Relaxed surfaces of K14P4O16Se2Te (P1)

Miller indices refer to the conventional cell with roughly a = 7.6 Å, b = 9.9 Å, c = 10.1 Å, alpha = 85.5°, beta = 72.5°, gamma = 71.1°. A slab's termination, or an adsorbate's site, needn't be the most stable one. Unless it was free, the lattice is the bulk crystal's, which may come from another functional.

A (10-1) slab (42 K, 48 O, 12 P, 6 Se and 3 Te atoms), relaxed in r2SCAN with the first 42 atoms held:
111
Lattice="9.9571 0 0 3.2167 13.9286 0 0 0 30.3268" pbc="T T F"
K 6.342 7.672 12.331
K 5.637 13.317 12.645
K 11.408 11.17 12.731
Te 2.021 5.499 12.876
K 7.47 2.871 13.094
K 9.393 7.831 13.647
K 9.021 13.69 13.864
O 8.537 0.664 13.994
O 8 5.383 14.008
Se 2.653 7.799 13.992
K 4.824 10.383 14.131
O 9.349 10.561 14.123
O 3.151 1.324 14.245
K 5.242 5.199 14.218
K 0.773 2.476 14.403
O 7.209 9.23 14.381
O 3.071 12.456 14.502
O 5.282 2.623 14.564
O 7.175 11.743 14.598
P 8.005 10.459 14.895
P 12.238 13.642 15.124
P 4.009 2.093 15.282
P 8.296 5.248 15.527
O 9.131 3.97 15.832
O 3.183 3.248 15.904
O 10.989 13.134 15.897
K 5.539 13.316 15.855
O 9.068 6.491 16.04
O 9.923 0.509 16.097
Se 3.606 7.758 16.177
K 11.117 10.547 16.207
O 6.951 5.137 16.294
O 4.456 1.119 16.41
K 1.489 5.294 16.373
O 8.312 10.311 16.41
K 7.246 2.044 16.55
K 6.818 7.892 16.788
K 8.764 12.854 17.282
K 4.843 4.57 17.596
K 0.657 2.423 17.681
Te 4.443 10.681 17.826
K 9.892 8.053 18.045
Te 9.925 1.178 7.571
K 8.842 6.195 7.82
O 8.852 8.717 8.576
K 8.627 11.334 8.623
K 6.58 2.477 8.696
K 6.256 8.438 9.033
O 5.593 0.013 9.125
K 11.93 11.613 9.129
Se 9.851 3.138 9.187
O 6.901 5.445 9.251
O 4.067 10.149 9.291
K 6.096 13.912 9.287
K 2.527 5.281 9.373
O 4.777 4.097 9.624
O 10.457 7.125 9.704
O 6.277 11.311 9.681
P 9.601 8.408 9.902
P 5.645 5.259 10.152
O 4.819 6.575 10.155
O 10.481 9.617 10.31
P 4.901 10.958 10.302
K 2.898 8.283 10.63
P 9.134 13.893 10.634
O 4.133 12.262 10.692
O 10.052 12.674 10.945
O 8.54 8.156 11.02
O 6.633 1.262 11.09
Se 1.176 2.795 11.194
K 9.076 0.268 11.329
K 8.739 5.479 11.3
O 7.811 13.752 11.435
O 6.11 4.946 11.607
O 5.151 10.1 11.578
K 7.998 10.798 11.739
K 4.405 2.664 11.857
K 11.864 13.056 18.55
K 8.246 4.891 18.731
O 10.164 10.78 18.837
O 11 5.491 18.93
K 4.01 1.596 19.024
O 8.478 1.963 19.039
K 7.561 10.312 19.132
Se 5.24 12.876 19.083
O 6.404 0.553 19.312
O 5.662 6.262 19.496
K 3.282 7.476 19.504
O 7.77 7.651 19.451
O 6.281 3.052 19.699
O 2.245 3.412 19.811
P 7.172 1.783 19.858
P 1.442 4.693 20.207
P 6.54 7.238 20.313
O 11.399 9.093 20.272
P 10.622 10.434 20.282
O 5.721 8.496 20.702
O 11.507 11.574 20.828
O 10.095 4.283 20.943
K 10.292 1.617 21.031
O 2.29 5.603 21.114
K 4.602 4.558 21.174
K 3.739 10.303 21.167
O 9.359 10.277 21.186
O 7.535 1.578 21.35
K 9.89 7.189 21.265
Se 5.984 12.741 21.363
O 7.076 6.549 21.604
K 9.531 13.09 21.564
K 7.851 4.101 22.014
K 7.337 9.486 22.404

A (10-1) slab (42 K, 48 O, 12 P, 6 Se and 3 Te atoms), relaxed in r2SCAN with the first 41 atoms held:
111
Lattice="9.9571 0 0 3.2167 13.9286 0 0 0 30.1936" pbc="T T F"
K 3.215 8.134 12.282
K 8.986 5.987 12.367
Te 9.556 0.316 12.512
K 8.264 11.618 12.731
K 6.971 2.649 13.283
K 6.599 8.508 13.5
O 5.578 0.201 13.645
Se 10.188 2.617 13.629
O 9.332 9.411 13.631
K 2.401 5.2 13.767
O 6.926 5.379 13.759
K 2.82 0.017 13.854
O 3.946 10.07 13.881
O 4.787 4.048 14.017
K 11.525 11.222 14.04
O 10.606 7.274 14.139
O 4.753 6.561 14.235
O 6.076 11.369 14.201
P 5.583 5.277 14.531
P 9.816 8.46 14.76
P 4.803 10.839 14.918
P 5.874 0.066 15.163
O 8.566 7.951 15.533
K 3.117 8.134 15.491
O 3.978 11.995 15.541
O 9.925 12.717 15.468
O 6.646 1.309 15.677
O 10.717 9.255 15.734
Se 1.183 2.576 15.813
K 8.695 5.365 15.843
O 7.746 13.883 15.931
K 9.024 0.112 16.01
O 5.889 5.129 16.046
O 5.25 9.866 16.046
K 8.041 10.791 16.186
K 4.396 2.71 16.425
K 6.342 7.672 16.918
K 5.637 13.317 17.233
K 11.408 11.17 17.318
Te 2.021 5.499 17.463
K 7.47 2.871 17.681
K 5.876 6.44 7.919
K 7.378 11.418 8.395
K 4.181 2.985 8.594
O 6.845 4.243 8.679
O 6.304 8.909 8.711
K 9.914 0.244 8.837
Se 11.099 11.475 8.824
O 4.316 0.141 8.899
O 1.587 4.994 8.917
K 9.13 5.907 8.901
K 3.549 8.882 9.014
O 3.766 6.25 9.236
O 5.362 12.849 9.349
O 8.094 2.106 9.37
P 3.088 0.047 9.831
O 2.349 1.412 9.823
P 7.302 3.334 9.849
P 2.415 5.851 9.884
P 6.675 8.764 10.206
K 10.543 3.111 10.337
O 11.586 7.153 10.262
O 7.576 7.515 10.427
K 6.346 0.271 10.485
O 6.029 2.889 10.641
O 7.426 10.027 10.704
O 8.191 4.185 10.802
K 9.844 8.994 10.932
O 5.372 8.61 11.039
Se 11.884 11.705 11.009
O 2.711 5.047 11.192
K 5.589 5.624 11.244
O 6.785 13.668 11.286
K 5.177 11.382 11.527
K 3.807 2.528 11.916
K 9.558 7.979 18.174
K 9.112 13.704 18.312
O 8.669 0.688 18.577
O 8.064 5.249 18.627
K 4.78 10.275 18.646
Se 3.054 7.552 18.676
O 9.299 10.871 18.667
K 5.282 5.1 18.885
K 0.923 2.474 18.987
O 7.275 9.395 18.967
O 7.017 11.91 19.07
O 5.097 2.408 19.293
O 2.936 12.398 19.343
P 7.953 10.711 19.425
P 12.184 13.707 19.804
P 8.452 5.267 20.133
O 3.165 1.123 20.371
P 4.161 2.304 20.535
O 9.406 4.067 20.469
O 9.157 6.592 20.485
O 10.84 13.381 20.501
O 3.341 3.62 20.733
O 9.886 0.566 20.774
K 11.016 10.745 20.834
K 1.579 5.729 20.904
O 8.234 10.703 20.945
K 5.129 12.73 20.901
K 7.507 2.26 21.015
O 7.145 5.105 20.965
Se 4.011 7.996 21.43
K 7.317 8.206 21.378
K 8.442 13.308 21.526
O 5.021 2.079 21.807
K 1.28 2.316 21.987
K 5.135 4.732 22.399
Te 3.907 9.957 23.057

A (1-11) slab (42 K, 48 O, 12 P, 6 Se and 3 Te atoms), relaxed in r2SCAN with the first 42 atoms held:
111
Lattice="10.6486 0 0 4.7611 13.4886 0 0 0 29.5716" pbc="T T F"
K 9.555 3.845 12.058
K 3.85 6.494 12.231
Te 8.982 8.648 12.599
K 14.341 11.185 12.56
K 3.827 0.365 12.748
K 0.371 0.84 13.461
K 11.53 6.454 13.452
O 12.876 9.071 13.456
K 10.945 11.614 13.476
O 8.038 2.234 13.634
K 5.411 3.151 13.636
O 13.158 13.216 13.573
O 6.157 11.761 13.829
O 11.267 3.72 14.012
O 2.9 4.829 14.009
K 5.742 9.075 13.971
O 2.711 2.323 14.139
P 7.85 0.909 14.42
Se 8.617 6.904 14.538
P 2.062 3.661 14.59
O 6.345 0.66 14.709
Se 6.426 6.016 14.847
O 8.498 12.099 14.831
P 12.816 9.134 15.008
P 6.996 11.852 15.137
O 12.118 10.438 15.486
K 9.021 3.725 15.606
O 12.04 7.918 15.566
O 3.61 9.118 15.586
O 8.682 0.992 15.733
O 6.816 10.541 15.945
K 9.441 9.68 15.981
O 6.45 13.039 15.975
K 3.902 1.077 16.085
O 1.996 3.77 16.135
K 3.501 6.298 16.127
K 14.496 11.937 16.13
K 11.077 12.446 16.838
K 0.611 1.606 17.011
K 11.102 6.297 17.34
Te 5.743 3.761 17.379
K 5.349 8.966 17.528
K 2.298 2.695 7.737
Te 11.888 12.935 7.696
K 6.959 5.008 8.192
K 4.279 11.125 8.427
K 9.497 2.711 8.705
O 11.549 4.484 8.697
O 0.869 0.785 8.757
O 11.03 6.981 8.782
O 4.6 3.235 8.946
K 3.352 5.943 8.908
K 8.6 8.159 8.952
K 4.05 0.369 9.246
O 5.957 7.041 9.284
O 6.179 9.552 9.259
P 10.87 5.636 9.5
O 3.878 8.475 9.534
O 9.356 5.297 9.686
P 5.387 8.377 9.865
Se 11.894 11.73 9.951
O 6.874 3.409 10.13
P 0.632 0.524 10.263
P 5.343 3.24 10.318
Se 9.709 10.912 10.471
O 4.613 12.701 10.517
K 12.108 8.516 10.57
O 10.482 1.716 10.878
O 11.596 5.706 10.89
O 2.003 0.443 10.989
O 5.067 1.923 11.084
K 7.8 1.081 11.194
O 4.801 4.429 11.155
K 6.687 11.137 11.266
K 2.227 3.289 11.385
K 7.086 5.943 11.371
O 5.546 8.37 11.416
K 7.743 6.72 18.124
K 12.621 9.442 18.128
O 9.32 4.456 18.183
K 8.208 1.597 18.295
K 6.95 11.776 18.292
O 9.724 10.87 18.447
O 10 8.356 18.531
O 3.201 7.046 18.68
O 4.278 10.999 18.725
O 10.229 0.027 18.871
K 2.662 4.247 18.975
O 12.779 12.263 19.131
P 9.421 9.59 19.266
Se 5.248 2.082 19.358
O 7.88 9.438 19.419
P 14.312 12.246 19.432
Se 3.091 1.08 19.482
P 9.446 4.401 19.735
O 5.446 7.415 19.894
O 10.948 4.316 20.101
P 3.916 7.133 20.07
O 8.675 3.194 20.305
O 8.843 5.715 20.337
K 10.376 12.5 20.291
K 6.222 4.791 20.726
K 11.495 6.823 20.723
O 10.083 9.697 20.677
O 3.705 5.822 20.834
O 3.269 8.335 20.83
K 5.41 9.924 20.808
K 10.679 1.625 20.954
O 14.545 12.13 20.957
K 7.946 7.783 21.336
K 12.611 10.37 21.41

A (11-1) slab (42 K, 48 O, 12 P, 6 Se and 3 Te atoms), relaxed in r2SCAN with the first 56 atoms held:
111
Lattice="10.3989 0 0 -4.6103 13.5314 0 0 0 31.6673" pbc="T T F"
O 0.913 9.851 12.087
K 0.14 3.543 12.155
K 3.506 2.874 12.64
K 7.231 4.845 12.66
O 5.869 9.761 12.964
O 3.085 7.216 13.096
K 10.076 0.578 13.526
K 1.673 12.023 13.54
K -1.624 13.37 13.91
Se 6.683 1.667 14.128
O -2.364 7.078 14.062
K -1.647 9.765 14.112
O -3.785 11.857 14.137
O -0.984 4.969 14.175
K 5.467 7.434 14.168
P 5.613 10.669 14.193
O 4.143 11.161 14.196
K 1.878 8.939 14.587
O 1.684 2.107 14.676
K 1.645 4.944 14.769
O 0.026 7.192 14.85
P -1.264 6.329 14.87
O 5.885 9.866 15.497
O -0.179 11.844 15.461
Te 5.048 4.317 15.634
P 1.243 1.888 16.149
O -0.042 1.016 16.166
K 8.652 3.239 16.216
O -1.689 6.104 16.347
K 3.882 12.827 16.322
Se 3.827 6.42 16.648
K 4.923 0.866 16.685
O 0.938 3.247 16.83
O 1.567 10.543 16.767
P 0.108 11.078 16.782
O -0.912 9.91 16.896
K -3.019 11.991 16.881
O 2.339 1.144 16.966
K 7.355 8.368 17.034
K 0.322 7.7 17.519
K 4.047 9.67 17.539
O 7.295 1.054 17.843
O -0.099 12.041 17.976
K 3.099 3.317 18.419
K 6.892 5.403 18.406
K -0.198 4.664 18.79
O 4.851 11.903 18.942
K -0.221 1.059 18.991
O 8.039 3.151 19.017
Se 3.498 6.492 19.008
K 2.283 12.259 19.048
P 7.04 1.963 19.072
O 5.569 2.455 19.075
O 6.231 9.794 19.055
K 3.304 0.233 19.467
O -1.5 6.932 19.555
K 0.172 0.374 7.88
O -1.425 5.058 8.132
K -1.728 9.187 8.765
K 8.627 2.874 9.313
P -1.512 6.052 9.288
O 7.562 6.874 9.252
O -0.303 7.039 9.266
K 1.639 8.703 9.348
O 2.065 0.149 9.401
K 1.47 4.8 9.366
K 5.324 5.556 9.446
O 0.691 2.278 9.549
O 0.112 10.717 9.815
K 0.065 13.438 9.869
O 3.18 2.352 10.022
Te 3.59 12.844 10.134
P 1.905 1.498 10.158
O 3.201 7.033 10.541
O -1.458 5.264 10.647
P -0.249 10.536 11.306
O -1.51 9.629 11.379
K -3.255 11.93 11.379
K 7.117 7.89 11.636
O 1.61 1.206 11.658
Se 7.138 1.419 11.752
K 3.559 9.663 11.825
O 2.285 5.137 11.943
P 3.345 6.27 11.902
O 4.797 5.718 11.964
O -0.563 11.892 11.973
K 0.158 7.136 12.083
O -3.115 12.026 19.611
K -1.476 9.789 19.732
P 5.99 11.178 19.721
O 1.25 3.019 20.331
O 7.282 1.167 20.39
Te 1.981 9.066 20.856
P -1.925 6.712 21.037
O 7.198 5.848 21.077
K 5.685 8.302 21.241
O 5.628 11.014 21.208
O 2.781 1.474 21.647
O 0.27 1.141 21.711
P 1.407 2.205 21.673
K 5.144 2.457 21.665
K 8.913 3.448 21.694
K 1.683 5.384 21.733
O -2.174 8.097 21.69
O -0.762 5.999 21.788
Se 0.887 11.203 21.837
K 4.084 13.012 21.819
K -2.795 12.558 22.318
O 1.289 3.179 22.84
K -0.432 8.046 23.449
Se 0.199 11.225 24.039

A (1-10) slab (42 K, 48 O, 12 P, 6 Se and 3 Te atoms), relaxed in r2SCAN with the first 37 atoms held:
111
Lattice="10.0818 0 0 -3.0402 13.9774 0 0 0 29.2833" pbc="T T F"
O 7.582 1.581 12.672
Se 5.976 9.295 12.652
K 3.575 11.491 12.693
K 0.376 12.134 12.738
O 5.55 0.015 12.813
K 9.993 0.092 12.856
O 4.7 4.188 13.136
K 0.18 3.377 13.303
O 3.563 6.422 13.341
K 3.378 1.672 13.374
P 6.743 0.648 13.587
O 0.75 9.676 13.85
P 3.788 5.059 14.044
K 1.027 6.752 14.041
K 7.103 3.913 14.091
O 2.425 4.328 14.209
O 4.59 13.492 14.165
O -0.997 13.392 14.493
O 6.163 1.482 14.761
Te 7.768 7.275 14.814
O 0.593 1.396 15.115
O 2.753 10.628 15.088
K 4.296 8.204 15.155
P 1.412 9.86 15.245
K -1.893 10.897 15.162
O 4.42 5.279 15.443
P 1.47 0.244 15.675
O 1.695 8.483 15.892
K 1.818 13.226 15.911
K 5.026 11.568 15.966
O 0.492 10.681 16.193
Se -0.817 5.793 16.395
O 2.664 0.867 16.456
K 8.301 0.869 16.467
K 4.866 2.817 16.493
K 1.528 3.373 16.631
O -2.419 13.284 16.576
O 5.111 6.565 7.629
K 0.969 3.41 7.809
K 3.887 8.961 7.858
O 3.071 4.995 7.959
Se 7.274 0.691 8.138
K 4.214 2.475 8.098
K 7.324 5.224 8.063
O 1.101 11.566 8.53
P 4.268 5.737 8.624
K 1.127 6.737 8.829
K -1.301 12.522 8.755
O 1.739 1.338 9.003
O 1.724 9.121 8.982
Te 5.213 12.417 8.953
K 7.38 8.785 9.199
O 5.172 4.658 9.299
O -0.522 4.656 9.44
P 0.956 10.372 9.474
O -0.554 9.997 9.609
O 3.714 6.689 9.719
O 8.228 6.635 10.214
K 1.937 13.389 10.181
K 9.02 2.141 10.385
P 2.235 1.273 10.472
O 3.647 1.907 10.535
P -0.98 5.451 10.714
O 1.53 10.721 10.886
O -0.745 13.799 10.972
K 5.893 2.877 11.171
K 2.65 4.516 11.152
Se 6.472 11.183 11.198
O 1.298 2.094 11.403
O 0.272 6 11.446
K 2.774 8.354 11.462
O 8.278 4.508 11.616
K 5.847 6.178 11.593
K -0.704 8.702 11.884
Se 8.308 3.924 17.506
K 5.771 6.126 17.497
O 6.965 10.341 17.631
K -0.645 8.766 17.746
K 2.459 6.585 17.811
O 4.914 8.818 17.838
O 3.911 12.816 17.893
K -0.694 12.05 18.112
K 2.586 10.381 18.151
O 5.953 1.116 18.298
O 3.773 4.219 18.402
P 6.166 9.392 18.552
O 1.554 13.01 18.733
P 2.966 13.644 18.81
K 6.278 12.716 18.887
K 3.261 1.504 19.078
O 7.067 8.227 19.051
O 1.455 8.221 19.538
O 5.707 10.189 19.823
P 4.165 4.546 19.883
O 5.633 5.081 19.917
Te -0.028 2.24 20.007
K 7.912 6.03 19.996
O 0.023 10.259 20.003
O 3.23 5.694 20.336
O 3.441 13.584 20.285
K 6.492 2.41 20.519
K 4.09 8.033 20.477
P 0.94 9.171 20.652
O 4.054 3.298 20.756
Se 0.897 0.185 21.225
K 7.949 9.637 21.218
K 0.988 12.436 21.181
O 2.159 9.9 21.288
K 4.243 11.488 21.442
K 1.18 5.923 21.573
O 0.113 8.352 21.669

A (1-10) slab (42 K, 48 O, 12 P, 6 Se and 3 Te atoms), relaxed in r2SCAN with the first 37 atoms held:
111
Lattice="10.0818 0 0 -3.0402 13.9774 0 0 0 29.2833" pbc="T T F"
O 7.582 1.581 12.672
Se 5.976 9.295 12.652
K 3.575 11.491 12.693
K 0.376 12.134 12.738
O 5.55 0.015 12.813
K 9.993 0.092 12.856
O 4.7 4.188 13.136
K 0.18 3.377 13.303
O 3.563 6.422 13.341
K 3.378 1.672 13.374
P 6.743 0.648 13.587
O 0.75 9.676 13.85
P 3.788 5.059 14.044
K 1.027 6.752 14.041
K 7.103 3.913 14.091
O 2.425 4.328 14.209
O 4.59 13.492 14.165
O -0.997 13.392 14.493
O 6.163 1.482 14.761
Te 7.768 7.275 14.814
O 0.593 1.396 15.115
O 2.753 10.628 15.088
K 4.296 8.204 15.155
P 1.412 9.86 15.245
K -1.893 10.897 15.162
O 4.42 5.279 15.443
P 1.47 0.244 15.675
O 1.695 8.483 15.892
K 1.818 13.226 15.911
K 5.026 11.568 15.966
O 0.492 10.681 16.193
Se -0.817 5.793 16.395
O 2.664 0.867 16.456
K 8.301 0.869 16.467
K 4.866 2.817 16.493
K 1.528 3.373 16.631
O -2.419 13.284 16.576
O 5.119 6.57 7.635
K 0.968 3.419 7.808
K 3.909 8.971 7.847
O 3.069 5.01 7.958
Se 7.263 0.739 8.127
K 4.207 2.484 8.095
K 7.323 5.207 8.071
O 1.086 11.578 8.53
P 4.267 5.746 8.627
K 1.12 6.761 8.828
K -1.318 12.52 8.763
O 1.731 1.346 9.007
O 1.751 9.141 8.962
Te 5.188 12.475 8.999
K 7.364 8.775 9.196
O 5.164 4.663 9.306
O -0.515 4.663 9.449
P 0.952 10.371 9.457
O -0.553 9.964 9.569
O 3.715 6.701 9.72
O 8.224 6.636 10.22
K 1.927 13.395 10.176
K 9.025 2.143 10.384
P 2.233 1.278 10.475
O 3.645 1.912 10.534
P -0.978 5.458 10.721
O 1.499 10.714 10.882
O -0.745 13.803 10.973
K 2.648 4.522 11.146
K 5.894 2.876 11.166
Se 6.493 11.182 11.213
O 1.3 2.097 11.41
O 0.271 6.014 11.453
K 2.773 8.363 11.456
O 8.284 4.512 11.625
K 5.842 6.179 11.59
K -0.706 8.72 11.872
Se 8.296 3.938 17.5
K 5.767 6.122 17.496
O 6.961 10.33 17.628
K -0.647 8.764 17.745
K 2.467 6.59 17.804
O 4.909 8.806 17.839
O 3.912 12.814 17.897
K -0.692 12.048 18.112
K 2.584 10.379 18.152
O 5.953 1.114 18.302
O 3.748 4.207 18.401
P 6.161 9.383 18.551
O 1.553 13.007 18.732
P 2.966 13.641 18.813
K 6.282 12.703 18.881
K 3.256 1.487 19.076
O 7.063 8.221 19.054
O 1.453 8.206 19.543
O 5.7 10.183 19.819
P 4.154 4.531 19.879
O 5.628 5.05 19.904
Te -0.041 2.109 20.049
K 7.893 6.029 20.008
O 0.031 10.253 19.991
O 3.234 5.69 20.337
O 3.437 13.58 20.289
K 6.478 2.401 20.528
K 4.085 8.034 20.481
P 0.939 9.165 20.649
O 4.036 3.285 20.754
K 7.952 9.665 21.211
K 1 12.423 21.185
Se 0.92 0.086 21.276
O 2.161 9.892 21.285
K 4.25 11.487 21.444
K 1.174 5.93 21.557
O 0.106 8.356 21.668
